Relaxed structures: F-43m CdS(100) on F-43m CuI(100)

2 cells of CdS(100) on 2 of CuI(100), with [001] along [001]; the film is strained by +2.1% and +2.1% in the plane and −3.4% along its normal. The learned potential PET-MAD placed the film on the substrate, for up to three pairs of terminations. DFT then relaxed up to 6 Å on each side of the interface, with the rest of the substrate held and the rest of the film rigid, and the same atoms of each slab alone.

The interface (16 Cd, 14 Cu, 14 I and 16 S atoms), relaxed in r2SCAN+rVV10:
60
Lattice="4.2321 4.2321 0 -4.2321 4.2321 0 0 0 57.6" pbc="T T F"
I -0.016 2.108 6.745
Cu -0.004 0.801 8.849
Cu -0.004 3.424 8.844
I -2.119 4.234 10.065
I 2.111 4.23 10.066
Cu -2.106 6.347 11.572
Cu 2.11 6.347 11.568
I 0 2.116 13.071
I 0 6.348 13.071
Cu 0 0 14.568
Cu 0 4.232 14.568
I -2.116 4.232 16.064
I 2.116 4.232 16.064
Cu -2.116 2.116 17.56
Cu 2.116 2.116 17.56
I 0 2.116 19.056
I 0 6.348 19.056
Cu 0 0 20.553
Cu 0 4.232 20.553
I -2.116 4.232 22.049
I 2.116 4.232 22.049
Cu -2.11 2.123 23.54
Cu -2.109 6.341 23.541
I 0.007 2.119 25.03
I 0.007 6.351 25.032
Cu 0.317 4.234 26.548
Cu 3.938 4.236 26.55
I -2.106 4.238 27.767
S 2.127 4.238 27.825
Cd 2.13 2.353 29.438
Cd 2.129 6.124 29.439
S 0.014 2.123 30.83
S 0.013 6.355 30.83
Cd -4.206 4.239 32.243
Cd -0.002 4.238 32.243
S -2.104 4.237 33.653
S 2.128 4.237 33.653
Cd -2.104 2.121 35.068
Cd -2.104 6.354 35.068
S 0.012 2.121 36.483
S 0.012 6.354 36.483
Cd -4.22 4.237 37.898
Cd 0.012 4.237 37.898
S -2.104 4.237 39.313
S 2.128 4.237 39.313
Cd -2.104 2.121 40.728
Cd -2.104 6.354 40.728
S 0.012 2.121 42.143
S 0.012 6.354 42.143
Cd -4.22 4.237 43.559
Cd 0.012 4.237 43.559
S -2.104 4.237 44.974
S 2.128 4.237 44.974
Cd 2.128 2.143 46.375
Cd 2.133 6.33 46.38
S 0.016 2.13 47.804
S 0.013 6.362 47.798
Cd -3.728 4.246 49.141
Cd -0.479 4.253 49.142
S -2.102 4.219 50.882

The strained slab of F-43m CdS(100) alone (16 Cd and 16 S atoms), relaxed in r2SCAN+rVV10:
32
Lattice="4.2321 4.2321 0 -4.2321 4.2321 0 0 0 38.4" pbc="T T F"
S 2.001 4.225 7.633
Cd 2.16 2.606 9.371
Cd 2.166 5.855 9.361
S 0.024 2.115 10.713
S 0.031 6.359 10.708
Cd -4.199 4.234 12.14
Cd -0.012 4.24 12.13
S -2.104 4.238 13.537
S 2.128 4.238 13.537
Cd -2.104 2.122 14.952
Cd -2.104 6.354 14.952
S 0.012 2.122 16.368
S 0.012 6.354 16.368
Cd -4.22 4.238 17.783
Cd 0.012 4.238 17.783
S -2.104 4.238 19.198
S 2.128 4.238 19.198
Cd -2.104 2.122 20.613
Cd -2.104 6.354 20.613
S 0.012 2.122 22.028
S 0.012 6.354 22.028
Cd -4.22 4.238 23.443
Cd 0.012 4.238 23.443
S -2.104 4.238 24.859
S 2.128 4.238 24.859
Cd 2.128 2.143 26.26
Cd 2.133 6.33 26.265
S 0.017 2.13 27.689
S 0.013 6.363 27.683
Cd -3.728 4.246 29.025
Cd -0.479 4.253 29.027
S -2.102 4.219 30.767

The interface (16 Cd, 14 Cu, 14 I and 16 S atoms), relaxed in r2SCAN+rVV10:
60
Lattice="4.2321 4.2321 0 -4.2321 4.2321 0 0 0 56" pbc="T T F"
I -0.122 2.044 7.519
I 0.113 6.284 7.531
Cu 2.108 2.865 8.329
Cu 0.019 4.155 9.014
Cu -0.026 8.394 9.02
I -2.119 4.219 10.619
I 2.112 4.225 10.675
Cu -2.116 2.116 12.143
Cu 2.116 2.116 12.143
I 0 2.116 13.64
I 0 6.348 13.64
Cu 0 0 15.136
Cu 0 4.232 15.136
I -2.116 4.232 16.632
I 2.116 4.232 16.632
Cu -2.116 2.116 18.128
Cu 2.116 2.116 18.128
I 0 2.116 19.625
I 0 6.348 19.625
Cu 0 0 21.121
Cu 0 4.232 21.121
I -2.122 4.229 22.609
I 2.122 4.23 22.609
Cu -2.116 6.345 24.105
Cu 2.115 6.346 24.106
I 0 2.223 25.588
I -0.001 6.228 25.588
Cd -0.002 8.457 27.439
Cu -0.002 4.22 27.476
S -1.989 4.226 28.502
S 1.984 4.226 28.502
Cd -2.12 6.342 29.921
Cd 2.113 6.342 29.921
S -0.004 2.102 31.325
S -0.003 6.348 31.325
Cd -0.004 4.225 32.73
Cd -0.004 8.457 32.73
S -2.12 4.225 34.145
S 2.112 4.225 34.145
Cd -2.12 6.341 35.56
Cd 2.112 6.341 35.56
S -0.004 2.108 36.975
S -0.004 6.341 36.975
Cd -0.004 4.225 38.391
Cd -0.004 8.457 38.391
S -2.12 4.225 39.806
S 2.112 4.225 39.806
Cd -2.12 6.341 41.221
Cd 2.112 6.341 41.221
S -0.004 2.108 42.636
S -0.004 6.341 42.636
Cd -0.004 4.225 44.051
Cd -0.004 8.457 44.051
S -2.108 4.23 45.452
S 2.099 4.233 45.452
Cd 2.107 2.114 46.889
Cd 2.115 6.347 46.895
S -0.004 1.91 48.338
S -0.007 6.571 48.326
Cd -0.006 4.242 48.497

The strained slab of F-43m CdS(100) alone (16 Cd and 16 S atoms), relaxed in r2SCAN+rVV10:
32
Lattice="4.2321 4.2321 0 -4.2321 4.2321 0 0 0 33.6" pbc="T T F"
Cd -0.003 8.446 6.691
S -1.905 4.218 6.86
S 1.899 4.22 6.862
Cd -2.123 6.334 8.301
Cd 2.11 6.336 8.304
S -0.006 2.094 9.743
S -0.008 6.351 9.742
Cd -0.007 4.222 11.142
Cd -0.007 8.454 11.142
S -2.123 4.222 12.557
S 2.11 4.222 12.557
Cd -2.123 6.338 13.972
Cd 2.11 6.338 13.972
S -0.007 2.106 15.388
S -0.007 6.338 15.388
Cd -0.007 4.222 16.803
Cd -0.007 8.454 16.803
S -2.123 4.222 18.218
S 2.11 4.222 18.218
Cd -2.123 6.338 19.633
Cd 2.11 6.338 19.633
S -0.007 2.106 21.048
S -0.007 6.338 21.048
Cd -0.007 4.222 22.463
Cd -0.007 8.454 22.463
S -2.111 4.228 23.864
S 2.097 4.23 23.865
Cd 2.104 2.112 25.302
Cd 2.113 6.345 25.307
S -0.01 6.568 26.739
S -0.006 1.908 26.75
Cd -0.009 4.239 26.909

The interface (16 Cd, 14 Cu, 14 I and 16 S atoms), relaxed in r2SCAN+rVV10:
60
Lattice="4.2321 4.2321 0 -4.2321 4.2321 0 0 0 57.6" pbc="T T F"
I -0.122 2.044 7.078
I 0.113 6.284 7.09
Cu 2.108 2.865 7.887
Cu 0.019 4.155 8.572
Cu -0.026 8.394 8.579
I -2.119 4.219 10.178
I 2.112 4.225 10.234
Cu -2.116 2.116 11.702
Cu 2.116 2.116 11.702
I 0 2.116 13.198
I 0 6.348 13.198
Cu 0 0 14.695
Cu 0 4.232 14.695
I -2.116 4.232 16.191
I 2.116 4.232 16.191
Cu -2.116 2.116 17.687
Cu 2.116 2.116 17.687
I 0 2.116 19.183
I 0 6.348 19.183
Cu 0 0 20.68
Cu 0 4.232 20.68
I -2.116 4.232 22.153
I 2.109 4.23 22.168
Cu -2.1 2.127 23.694
Cu -2.098 6.332 23.7
I 0.007 2.026 25.164
I 0.011 6.451 25.165
Cu -0.871 4.239 25.975
S -2.388 4.247 27.554
Cd -1.676 2.548 29.121
Cd -1.675 5.949 29.116
S 0.373 2.152 30.464
S 0.37 6.347 30.465
Cd -3.951 4.25 31.894
Cd 0.313 4.249 31.929
S -1.813 4.249 33.307
S 2.419 4.249 33.307
Cd -1.813 2.133 34.722
Cd -1.813 6.365 34.722
S 0.303 2.133 36.138
S 0.303 6.365 36.138
Cd -3.929 4.249 37.553
Cd 0.303 4.249 37.553
S -1.813 4.249 38.968
S 2.419 4.249 38.968
Cd -1.813 2.133 40.383
Cd -1.813 6.365 40.383
S 0.303 2.133 41.798
S 0.303 6.365 41.798
Cd -3.929 4.249 43.213
Cd 0.303 4.249 43.213
S -1.813 4.249 44.629
S 2.419 4.249 44.629
Cd -1.813 2.154 46.03
Cd -1.808 6.341 46.035
S 0.303 2.142 47.453
S 0.307 6.374 47.458
Cd 0.795 4.258 48.795
Cd 4.044 4.264 48.797
S 2.421 4.231 50.536
